Relaxed structures: amorphous B42Si33Y25 oxynitride with 20% N

A learned potential made each cell by melting and quenching, and DFT then relaxed it at 0 K.

A cell of the glass, with its volume free (B16N12O47Si13Y10), relaxed in r2SCAN+rVV10:
98
Lattice="10.7306 0 0 0 10.7306 0 0 0 10.7306" pbc="T T T"
B 5.293 5.425 0.205
O 1.721 8.68 0.171
B 2.848 2.3 0.409
O 6.308 6.406 0.387
O 7.41 9.987 0.626
B 4.985 8.906 0.994
O 0.631 0.372 1.07
Y 8.834 3.185 1.203
Si 2.627 4.732 1.207
N 4.2 5.497 1.233
O 8.582 5.312 1.353
Si 1.383 9.658 1.363
N 3.073 2.982 1.543
Si 7.36 6.329 1.613
Y 10.335 6.939 1.787
O 8.112 7.665 2.072
O 2.8 10.112 2.103
O 5.293 8.84 2.216
N 1.389 5.152 2.279
O 8.465 1.048 2.531
O 0.394 8.978 2.483
O 7.154 3.222 2.758
O 6.359 5.82 2.846
Y 7.316 9.548 2.793
O 10.427 2.949 2.902
Si 4.725 5.577 2.86
Y 10.48 0.424 3.227
Si 3.464 2.808 3.222
Si 0.826 4.02 3.445
Si 7.507 1.875 3.557
O 4.453 4.093 3.556
Si 3.05 10.563 3.626
N 4.019 1.274 3.713
O 4.048 6.777 3.711
O 6.338 0.72 3.815
O 2.053 3.017 3.987
O 9.351 5.905 3.988
O 8.94 9.718 4.254
O 1.671 0.179 4.37
B 5.175 0.999 4.533
Y 7.536 4.706 4.518
O 3.807 9.404 4.487
Si 4.466 7.951 4.734
O 6.106 8.218 4.847
O 0.402 4.677 4.897
N 7.919 2.452 5.071
B 9.928 5.318 5.118
O 10.083 0.55 5.537
B 9.172 10.257 5.487
O 6.243 5.972 5.599
B 6.562 7.238 5.798
O 5.193 0.986 5.874
Y 1.257 1.171 6.312
B 7.9 2.05 6.33
N 9.098 5.099 6.259
O 3.208 5.218 6.254
O 4.054 7.485 6.256
O 8.482 9.88 6.603
O 1.883 3.319 6.735
B 3.912 6.22 6.894
B 4.743 0.344 7.031
B 3.053 4.066 6.967
O 7.099 7.691 6.993
B 8.439 4.881 7.408
O 7.801 1.737 7.529
N 3.385 0.689 7.566
B 0.785 3.532 7.605
Si 8.366 8.584 7.555
O 5.573 10.261 7.683
O 0.054 2.417 7.785
O 9.789 7.939 7.781
N 3.919 3.609 8.002
B 2.568 10.249 8.114
N 4.424 6.082 8.195
O 1.198 10.548 8.208
O 0.711 4.696 8.307
O 2.962 8.985 8.292
N 7.64 4.644 8.416
Y 5.104 8.238 8.495
B 4.618 4.747 8.689
Si 3.745 2.023 8.753
O 7.664 9.027 9.008
Y 0.706 7.997 9.165
Y 6.971 0.874 9.312
O 5.093 1.652 9.476
B 6.918 4.056 9.467
Y 0.277 1.279 9.736
O 9.146 0.228 9.804
N 2.516 1.88 9.937
N 5.487 4.511 9.854
Si 0.611 4.726 9.951
O 7.451 2.976 10.218
O 2.199 4.725 10.379
O 0.092 6.178 10.382
Si 8.584 9.514 10.355
O 10.585 3.403 10.515
O 4.747 8.97 10.5
O 9.75 8.5 10.703

A cell of the glass, with its volume free (B18N12O50Si13Y10), relaxed in r2SCAN+rVV10:
103
Lattice="10.8638 0 0 0 10.8638 0 0 0 10.8638" pbc="T T T"
B 7.16 4.586 0.015
O 6.195 1.202 0.146
O 8.499 4.371 0.307
O 10.558 6.064 0.265
Si 1.216 6.598 0.291
N 3.592 10.701 0.389
B 2.285 0.251 0.509
Si 4.577 1.222 0.504
N 1.037 0.604 0.577
O 1.179 8.239 0.573
N 9.869 9.418 0.723
N 6.295 5.377 0.876
O 4.021 7.035 0.856
Si 8.606 10.406 1.118
B 0.046 8.726 1.325
O 9.021 1.09 1.489
O 0.562 3.666 1.646
N 2.05 5.729 1.555
B 3.421 6.12 1.741
O 4.767 1.554 2.099
B 1.547 4.423 2.106
O 7.414 10.066 2.181
Y 0.193 1.675 2.421
Y 7.204 1.973 2.586
Si 5.975 5.325 2.611
O 0.121 8.321 2.629
O 4.271 5.649 2.691
B 3.727 1.008 2.923
O 2.507 1.701 2.897
N 6.107 3.787 3.257
O 2.246 4.08 3.271
O 6.737 6.494 3.352
B 6.959 10.151 3.504
O 3.921 10.745 3.544
O 2.775 7.974 3.726
B 2.51 2.758 3.925
Si 1.17 8.248 3.869
O 7.006 0.503 4.136
O 6.438 9.064 4.088
N 9.074 2.598 4.162
O 9.99 0.338 4.308
O 0.939 9.765 4.492
O 3.78 2.804 4.587
B 8.803 3.862 4.644
Y 2.644 5.804 4.607
O 1.309 2.441 4.747
Si 5.236 3.551 4.715
N 0.652 6.999 4.874
Y 4.359 9.21 4.852
B 10.519 10.04 4.898
B 9.41 1.451 5.016
O 8.584 5.04 5.003
Y 7.537 7.369 5.08
O 4.781 5.08 5.253
O 6.153 2.844 5.798
B 0.964 3.297 5.777
N 9.857 9.08 5.805
O 1.673 4.443 5.972
O 5.479 7.489 5.995
Si 10.832 7.652 6.226
O 4.977 10.801 6.337
N 9.238 1.249 6.418
Y 6.924 1.013 6.475
Si 4.872 6.1 6.542
O 10.795 3.096 6.639
O 7.583 9.662 6.552
O 2.809 9.675 6.808
O 3.322 6.294 6.932
B 8.925 9.588 6.872
O 10.17 6.473 7.231
B 10.15 1.965 7.26
O 1.096 8.098 7.314
O 7.924 7.213 7.371
O 5.894 5.422 7.592
Si 4.011 10.57 7.585
B 1.856 9.152 7.664
B 8.945 6.544 7.922
Y 1.549 5.335 8.012
O 4.478 3.329 8.217
O 9.274 9.54 8.198
O 3.39 1 8.294
N 10.555 1.756 8.626
Y 6.981 8.946 8.623
O 4.668 9.501 8.617
O 6.663 0.548 8.701
Si 5.412 4.483 8.808
N 1.844 3.247 8.906
O 1.759 9.633 8.932
Si 3.298 2.472 8.979
B 0.467 2.916 9.013
O 8.824 6.026 9.187
O 10.597 4.149 9.333
Y 10.684 10.596 9.64
O 6.707 4.035 9.692
O 4.527 5.459 9.76
O 2.004 6.63 9.753
B 6.899 0.541 10.008
O 5.829 7.749 10.132
Si 9.643 5.075 10.235
Y 3.385 8.678 10.198
O 3.887 2.406 10.521
O 7.838 10.475 10.471
Si 5.301 6.42 10.83

A cell of the glass, with its volume free (B16N12O47Si13Y10), relaxed in r2SCAN+rVV10:
98
Lattice="10.6696 0 0 0 10.6696 0 0 0 10.6696" pbc="T T T"
O 5.297 7.452 0.137
O 4.319 10.226 0.247
B 9.996 10.576 0.28
O 2.408 8.515 0.418
O 1.341 5.487 0.544
Si 4.779 5.955 0.475
N 7.701 2.213 0.589
O 5.775 4.687 0.612
O 3.244 3.523 0.715
N 10.138 1.148 0.812
B 1.08 1.434 0.91
B 9.138 2.3 0.903
Y 7.953 4.908 0.971
N 9.688 3.575 1.054
Si 2.972 9.881 1.098
Y 5.448 2.437 1.215
O 1.803 0.263 1.344
Y 5.945 9.237 1.412
O 9.465 6.431 1.704
O 1.361 2.551 1.832
O 4.015 6.197 1.869
B 2.676 3.108 2.04
O 0.416 8.296 2.131
O 6.233 0.518 2.419
Y 0.319 4.595 2.417
Si 9.585 7.741 2.639
N 8.246 8.784 2.621
O 3.678 9.514 2.555
O 3.634 2.235 2.754
O 2.516 4.297 2.915
O 6.931 2.596 3.108
B 1.379 7.9 3.108
B 7.106 1.231 3.172
Si 3.225 5.752 3.193
O 1.791 6.595 3.15
O 7.2 4.96 3.254
B 8.267 9.925 3.267
B 2.893 9.76 3.725
N 8.203 0.495 3.843
B 7.14 3.759 3.91
O 1.905 8.828 3.917
O 10.105 7.453 4.144
Si 3.322 1.793 4.366
O 9.99 4.555 4.419
O 4.217 5.892 4.41
N 3.078 0.15 4.582
O 4.776 2.009 5.138
O 10.545 1.067 5.301
N 2.19 2.635 5.322
N 7.024 3.654 5.299
Si 9.068 0.419 5.38
Y 6.133 5.721 5.375
O 9.225 9.483 5.512
B 10.178 4.142 5.589
Si 10.018 8.07 5.649
Si 0.816 2.11 6.129
Si 5.747 2.93 6.097
O 9.183 6.894 6.347
O 6.905 7.68 6.265
O 5.77 9.755 6.338
O 0.749 8.348 6.359
O 8.189 1.095 6.485
O 2.103 6.048 6.484
O 4.918 4.262 6.621
N 10.563 3.483 6.691
Y 3.897 10.649 6.652
B 6.169 8.661 6.927
Y 2.779 4.136 7.035
O 3.354 8.403 7.003
B 8.06 7.175 7.134
Si 1.97 7.523 7.065
N 6.125 1.92 7.42
B 7.552 1.585 7.605
O 1.185 1.553 7.671
O 7.534 5.882 7.651
O 8.37 8.17 8.157
N 3.78 2.041 8.315
O 5.883 8.387 8.329
B 5.193 1.976 8.53
O 1.677 7.467 8.696
O 2.729 10.36 8.686
N 8.235 1.778 8.818
Si 2.368 1.26 8.854
B 7.991 5.677 8.918
O 1.725 4.102 9.04
Y 10.245 3.041 9.057
Si 7.235 8.175 9.331
Y 3.707 8.43 9.269
O 8.812 4.732 9.375
O 5.866 1.902 9.771
B 7.359 1.938 9.918
O 3.684 5.641 9.939
O 7.566 6.617 9.911
O 1.447 1.716 10.144
Si 2.438 4.627 10.382
O 7.257 9.295 10.443
Y 0.578 7.505 10.546
O 10.088 9.428 10.468

A cell of the glass, with its volume free (B16N12O47Si13Y10), relaxed in r2SCAN+rVV10:
98
Lattice="10.7117 0 0 0 10.7117 0 0 0 10.7117" pbc="T T T"
O 7.452 1.75 0.048
Si 6.737 8.701 0.136
N 9.007 5.359 0.213
B 0.565 0.064 0.389
Si 0.842 3.732 0.364
Y 4.126 3.499 0.469
O 5.084 8.484 0.471
O 2.122 2.962 0.868
N 7.689 7.465 0.857
O 6.953 10.076 1.038
N 4.93 1.378 1.124
O 3.397 5.764 1.149
Si 6.628 0.983 1.215
N 10.697 0.169 1.546
B 4.082 0.429 1.467
B 9.38 4.974 1.493
N 3.46 9.949 1.584
N 10.467 3.996 1.728
B 4.628 9.032 1.668
Si 7.554 6.612 2.328
O 6.176 5.75 2.368
B 3.581 5.689 2.507
O 8.829 5.66 2.583
N 7.074 1.217 2.797
O 4.329 4.45 2.806
B 5.767 4.584 2.936
O 5.169 8.812 2.876
B 0.198 3.866 3.07
Si 0.033 10.704 3.163
O 1.464 3.371 3.49
O 3.082 6.421 3.484
B 7.253 2.369 3.56
N 6.55 3.63 3.654
O 7.556 7.58 3.69
O 0.801 9.45 3.833
Y 6.862 9.896 3.88
Y 3.061 9.016 3.973
O 9.22 10.665 3.975
O 0.555 1.259 4.081
O 10.11 4.213 4.14
O 3.734 0.317 4.489
B 1.28 2.338 4.464
O 8.203 2.132 4.65
B 8.981 1.01 4.898
B 5.859 3.758 5.025
Y 3.048 4.461 5.031
O 4.827 2.702 5.151
O 5.173 5.084 5.199
O 9.427 6.595 5.341
Si 7.96 7.302 5.293
Si 4.653 1.112 5.52
Si 10.173 5.135 5.455
O 1.059 5.548 5.607
O 4.586 8.422 5.648
O 6.09 0.306 5.748
O 1.763 2.573 5.682
O 7.943 8.84 5.823
O 2.039 8.676 6.036
Y 0.008 9.645 6.074
O 9.375 0.846 6.177
O 6.746 3.993 6.173
O 6.925 6.487 6.189
B 6.066 5.348 6.376
O 9.675 4.27 6.719
Si 3.382 8.009 6.669
B 1.527 6.147 6.816
N 2.989 6.35 6.794
Y 8.175 2.625 6.952
O 4.023 1.21 7.054
O 3.184 3.933 7.3
Y 6.038 9.183 7.401
O 1.082 0.261 7.504
O 5.409 5.473 7.643
O 0.723 6.342 7.827
Si 3.828 5.294 7.87
Y 1.902 2.274 7.995
O 3.963 8.492 8.091
N 10.282 9.346 8.338
O 6.274 2.186 8.415
Si 4.82 1.409 8.495
B 0.562 10.336 8.635
O 8.343 3.472 8.924
Y 9.962 5.11 8.903
B 9.706 8.32 8.968
O 5.084 10.633 8.998
O 6.919 8.778 9.281
O 3.706 2.197 9.352
O 3.473 5.425 9.459
N 9.154 7.243 9.452
O 0.439 3.222 9.551
Si 7.06 2.969 9.745
Y 3.258 9.524 9.888
N 1.176 10.704 9.894
O 6.068 3.969 10.447
O 2.267 7.741 10.39
Si 2.495 6.207 10.542
O 1.131 5.341 10.636
B 8.593 6.693 10.659

A cell of the glass, with its volume free (B17N12O47Si13Y9), relaxed in r2SCAN+rVV10:
98
Lattice="10.7708 0 0 0 10.7708 0 0 0 10.7708" pbc="T T T"
B 9.362 7.493 0.003
Si 2.926 3.859 0.072
N 9.219 8.83 0.128
Si 0.069 2.472 0.211
O 2.64 5.404 0.328
Y 2.382 7.44 0.433
B 6.147 6.264 0.73
N 5.429 7.576 0.713
Y 7.842 4.147 0.762
Y 0.073 10.076 1.147
O 3.869 3.275 1.247
O 0.059 1.901 1.769
N 6.644 5.683 1.915
O 0.713 7.381 1.882
O 8.013 2.6 2.17
O 2.032 9.249 2.163
Si 5.064 7.991 2.359
O 5.559 1.647 2.461
Si 4.15 2.438 2.594
O 3.78 6.971 2.671
O 1.238 3.715 2.811
B 1.279 8.218 2.754
B 0.43 2.577 2.896
O 2.941 1.471 3.013
B 7.034 6.413 3.029
O 4.704 9.425 2.966
Si 7.024 1.891 3.198
O 6.406 7.661 3.289
O 10.448 10.167 3.261
O 7.487 0.474 3.795
O 4.404 3.564 3.816
B 3.476 6.286 3.839
B 1.74 4.287 3.946
O 8.039 5.989 3.86
N 2.192 5.651 4.032
Y 2.719 10.41 4.021
O 10.659 2.228 4.09
B 9.14 6.698 4.211
N 1.106 8.195 4.248
O 9.087 8.081 4.263
Si 10.367 9.118 4.442
O 6.645 2.923 4.452
O 10.281 6 4.489
Y 6.358 9.698 4.525
B 5.522 3.644 4.634
Si 0.997 6.577 4.84
O 4.362 6.41 4.875
B 0.155 3.043 5.16
O 1.488 3.632 5.171
O 4.49 10.669 5.344
O 5.457 4.498 5.733
B 4.547 5.523 5.939
O 1.578 10.698 5.902
O 10.228 9.601 5.989
O 10.102 3.418 6.093
O 1.133 6.384 6.445
O 6.653 8.585 6.472
B 0.559 10.204 6.6
Si 4.628 0.788 6.684
O 6.272 0.957 6.743
O 3.936 2.221 6.8
N 3.919 5.563 7.201
Y 2.434 3.583 7.396
O 8.808 1.042 7.597
B 6.565 8.663 7.72
Si 7.323 1.622 7.753
O 7.346 3.232 7.879
O 0.986 2.099 8.037
Si 0.791 6.477 8.03
O 4.265 10.628 7.978
Y 9.729 3.136 8.107
N 0.513 10.177 8.099
B 3.58 6.531 8.181
O 10.762 7.855 8.316
Y 5.61 4.449 8.711
N 0.162 5.097 8.706
O 2.322 6.838 8.661
O 4.644 7.047 8.915
B 0.614 8.962 8.877
Si 0.979 0.792 8.996
N 6.63 8.816 9.043
Y 8.748 10.182 9.203
O 7 0.992 9.303
O 3.631 3.725 9.348
Si 3.899 0.008 9.542
O 2.422 0.573 9.722
Si 5.293 8.209 9.9
B 10.173 5.089 9.987
B 6.036 1.671 10.111
O 1.153 8.943 10.121
N 10.512 0.965 10.172
O 4.039 9.263 10.155
O 6.412 5.631 10.301
O 4.893 0.976 10.37
O 6.258 2.957 10.384
N 9.824 3.704 10.452
N 9.494 6.17 10.636
O 1.594 2.949 10.735

A cell of the glass, with its volume free (B16N12O47Si13Y10), relaxed in r2SCAN+rVV10:
98
Lattice="10.6687 0 0 0 10.6687 0 0 0 10.6687" pbc="T T T"
Si 4.62 7.048 0.042
O 3.583 8.339 0.307
Si 7.756 4.515 0.435
B 10.192 3.667 0.58
O 3.528 1.342 0.696
Si 2.115 8.122 0.931
Y 4.246 3.669 1.102
O 0.727 4.024 1.104
O 1.593 9.701 1.122
N 6.389 4.597 1.315
O 8.019 10.407 1.279
O 9.039 3.902 1.352
N 5.201 7.112 1.817
O 5.342 9.59 1.845
O 10.11 0.367 2.236
B 8.807 10.481 2.334
Si 5.902 5.72 2.432
B 5.62 8.35 2.388
O 2.25 7.496 2.464
Si 0.741 10.112 2.465
O 2.525 4.57 2.643
Si 0.906 4.478 2.668
Y 4.017 0.281 2.948
O 0.194 5.935 3.007
O 0.126 8.71 3.077
O 4.479 2.413 3.189
N 4.798 4.759 3.31
O 1.727 0.298 3.433
O 7.226 6.038 3.416
Si 0.943 7.354 3.428
O 0.204 3.428 3.631
N 6.45 8.326 3.617
O 8.502 10.048 3.632
B 5.332 3.405 3.658
Y 8.667 4.156 3.671
B 3.417 4.821 3.672
O 6.299 0.571 3.987
B 7.173 7.219 4.138
N 6.61 3.265 4.22
O 8.826 2.001 4.278
Si 7.035 9.771 4.297
Si 7.251 1.801 4.615
O 4.002 9.378 4.664
Y 0.299 1.464 4.871
O 2.966 4.918 4.917
O 1.264 7.323 4.993
O 7.929 7.3 5.281
B 4.021 8.232 5.265
O 8.808 5.097 5.659
B 9.001 6.445 5.79
N 4.047 7.115 5.942
O 6.92 9.732 5.892
O 1.47 2.646 6.194
Si 3.948 5.457 6.153
B 0.629 7.435 6.229
O 7.274 1.591 6.251
O 5.386 4.808 6.269
N 9.956 7.211 6.466
O 1.307 10.052 6.547
N 9.725 0.255 6.644
Y 7.159 4.3 7.153
B 2.148 9.119 7.207
Si 8.455 1.093 7.346
O 1.544 7.823 7.276
Y 8.184 8.652 7.258
Y 5.365 0.433 7.427
Si 2.494 2.998 7.369
O 3.069 4.605 7.377
B 0.243 10.545 7.376
O 3.518 1.753 7.604
N 3.356 9.458 7.847
O 8.924 2.581 7.902
O 7.471 6.319 8.098
O 6.055 2.574 8.2
O 5.716 8.996 8.178
B 4.423 8.511 8.261
O 7.595 0.211 8.409
O 0.568 4.859 8.595
O 0.503 10.626 8.698
O 1.708 2.808 8.875
O 4.164 7.288 8.875
Y 2.125 6.277 8.978
B 0.592 3.64 9.088
B 8.901 3.044 9.218
Y 2.473 0.479 9.329
B 6.382 2.742 9.497
O 8.324 8.392 9.455
Si 7.619 6.943 9.579
O 4.816 0.224 9.706
N 7.648 3.508 9.729
N 10.127 3.176 9.927
O 6.203 7.417 10.28
Y 6.765 9.784 10.351
B 4.698 1.295 10.574
N 5.617 2.333 10.612
O 3.842 5.586 10.642
O 8.366 5.946 10.617
O 1.204 7.258 10.64
